Relaxed structures: In0.3125Ga0.6875As0.3125Sb0.6875/In0.1875Al0.0625Ga0.75As0.125Sb0.875 on InAs(001)

Each layer is strained to the substrate's lattice, and an alloy is one quasirandom cell.

Bulk In0.1875Al0.0625Ga0.75As0.125Sb0.875, strained in its (001) plane (1 Al, 2 As, 12 Ga, 3 In and 14 Sb atoms), relaxed in r2SCAN+rVV10:
32
Lattice="8.6069 0 0 0 8.6069 0 0 0 12.3552" pbc="T T T"
Ga 0.053 4.286 0.741
Ga 4.234 4.384 0.669
Ga 4.156 8.538 0.748
Al 0.158 0.014 0.845
Sb 6.432 4.321 2.118
Sb 6.431 8.59 2.119
Sb 2.163 4.301 2.319
As 2.176 8.602 2.321
Ga 2.175 2.055 3.767
In 6.442 2.15 3.834
Ga 2.157 6.546 3.786
In 6.456 6.457 3.862
Sb 0.118 2.133 5.434
Sb 4.193 2.134 5.439
Sb 0.107 6.473 5.454
Sb 4.202 6.47 5.457
Ga 4.259 0.011 6.978
Ga 0.066 4.305 6.972
Ga 4.245 4.291 6.952
Ga 0.051 8.605 6.998
Sb 6.445 0.06 8.445
Sb 6.444 4.241 8.441
Sb 2.174 4.325 8.564
Sb 2.171 8.588 8.569
Ga 2.151 2.156 10.032
Ga 6.448 2.138 10.052
Ga 2.242 6.454 10.129
In 6.353 6.467 10.154
Sb 0.028 2.134 11.577
Sb 4.265 2.143 11.577
Sb 0.115 6.471 11.66
As 4.172 6.475 11.671

A superlattice of the two layers (2 Al, 9 As, 34 Ga, 12 In and 39 Sb atoms), relaxed in r2SCAN:
96
Lattice="8.6069 0 0 0 8.6069 0 0 0 36.8701" pbc="T T T"
Ga 0.086 4.301 0.616
Ga 4.226 4.305 0.636
In 8.569 0.001 0.837
Ga 4.313 8.579 0.868
Sb 6.46 4.379 2.039
Sb 2.154 4.28 2.25
As 6.353 8.51 2.27
Sb 2.224 0.025 2.489
In 6.44 2.121 3.703
Ga 6.422 6.472 3.674
Ga 2.169 6.37 3.835
Ga 2.171 2.245 3.929
Sb 8.564 6.358 5.241
Sb 4.334 6.351 5.313
Sb 0.023 2.262 5.429
Sb 4.288 2.272 5.458
In 0.033 8.543 6.927
Ga 4.407 4.361 7.036
Ga 8.516 4.386 6.996
In 4.263 8.571 6.981
As 6.467 4.433 8.421
Sb 2.151 4.343 8.497
Sb 6.474 8.497 8.615
Sb 2.121 8.591 8.731
In 6.527 2.309 9.972
Ga 2.069 2.226 10.108
Ga 6.452 6.312 10.058
Ga 2.163 6.395 10.162
As 8.585 6.318 11.408
As 0.047 2.28 11.515
As 4.332 6.398 11.477
Sb 4.259 2.169 11.588
Ga 0.009 4.342 12.887
Ga 4.388 8.449 12.933
In 8.529 8.563 12.853
Ga 4.304 4.424 12.966
Sb 2.14 4.352 14.447
Sb 6.475 4.394 14.436
As 6.379 8.478 14.397
Sb 2.227 8.563 14.445
In 6.429 2.018 15.931
Ga 2.179 2.156 15.902
Ga 2.138 6.46 15.999
Ga 6.453 6.56 15.959
Sb 0.121 2.1 17.518
Sb 0.01 6.511 17.51
Sb 4.278 6.488 17.512
Sb 4.183 2.126 17.574
Ga 0.041 4.308 18.956
Ga 4.264 4.322 19.014
Al 0.164 8.605 19.137
Ga 4.137 8.595 19.12
Sb 6.446 0.021 20.426
Sb 6.471 4.287 20.422
Sb 2.136 4.326 20.584
As 2.15 8.586 20.649
Ga 2.141 2.073 22.045
Ga 2.149 6.536 22.097
In 6.461 6.46 22.122
In 6.471 2.15 22.171
Sb 4.178 2.145 23.707
Sb 0.093 6.47 23.745
Sb 4.213 6.468 23.733
Sb 0.132 2.139 23.758
Ga 4.256 0.017 25.245
Ga 4.245 4.293 25.23
Ga 0.063 4.315 25.272
Ga 0.053 8.598 25.288
Sb 6.442 0.06 26.72
Sb 6.44 4.24 26.722
Sb 2.177 4.331 26.843
Sb 2.173 8.583 26.845
Ga 6.453 2.137 28.321
Ga 2.15 2.155 28.298
Ga 2.242 6.455 28.404
In 6.362 6.465 28.427
Sb 0.031 2.138 29.847
Sb 4.27 2.14 29.83
Sb 0.121 6.457 29.942
As 4.174 6.477 29.927
Ga 4.232 4.383 31.262
Ga 4.169 8.539 31.347
Ga 0.064 4.275 31.392
Al 0.158 0.015 31.457
Sb 6.41 4.33 32.722
Sb 6.431 8.577 32.725
As 2.19 0.005 32.907
Sb 2.2 4.284 32.949
Ga 2.213 2.022 34.402
In 6.394 2.149 34.41
Ga 2.183 6.567 34.355
In 6.432 6.454 34.481
Sb 0.086 2.169 35.959
Sb 0.134 6.438 35.985
Sb 4.219 2.073 36.117
Sb 4.177 6.513 36.082
